Relaxed structures: P42/mnm IrO2(110) on Fd-3m ZnRh2O4(100)

2 cells of IrO2(110) on 1 of ZnRh2O4(100), with [1-10] along [011]; the film is strained by −4.8% and −4.9% in the plane and +2.2% along its normal. The learned potential PET-MAD placed the film on the substrate, for up to three pairs of terminations. DFT then relaxed up to 6 Å on each side of the interface, with the rest of the substrate held and the rest of the film rigid, and the same atoms of each slab alone.

The strained slab of P42/mnm IrO2(110) alone (16 Ir and 32 O atoms), relaxed in r2SCAN+rVV10:
48
Lattice="6.0143 0 0 0 6.0143 0 0 0 25.6" pbc="T T F"
O 5.84 1.499 6.722
O 5.84 4.506 6.722
O 2.067 3.003 7.379
O 2.067 6.01 7.38
Ir 0.188 3.003 7.896
Ir 0.188 6.01 7.896
Ir 3.196 1.499 7.996
Ir 3.196 4.506 7.996
O 4.361 3.003 8.368
O 4.361 6.01 8.368
O 0.329 1.499 9.192
O 0.329 4.506 9.192
O 2.877 1.499 9.897
O 2.877 4.506 9.897
O 4.931 3.003 11.063
O 4.931 6.01 11.063
Ir 0.087 1.5 11.151
Ir 3.075 3.003 11.168
Ir 0.086 4.507 11.151
Ir 3.075 6.01 11.168
O 1.231 3.003 11.275
O 1.231 6.01 11.275
O 3.103 1.499 12.449
O 3.103 4.506 12.449
O 0.097 1.499 13.15
O 0.097 4.506 13.15
O 4.252 3.005 14.31
O 4.252 6.012 14.31
Ir 3.105 1.502 14.438
Ir 0.082 3.003 14.419
Ir 3.105 4.509 14.438
Ir 0.082 6.01 14.419
O 1.933 3.003 14.539
O 1.933 6.011 14.539
O 5.953 1.501 15.659
O 5.953 4.508 15.659
O 3.345 1.503 16.401
O 3.345 4.51 16.401
O 1.324 3.006 17.279
O 1.324 6.013 17.279
Ir 0.146 1.503 17.593
Ir 0.146 4.51 17.593
Ir 3.155 3.006 17.723
Ir 3.155 6.014 17.723
O 5.043 3.006 18.169
O 5.043 6.013 18.169
O 2.83 1.503 18.896
O 2.83 4.51 18.896
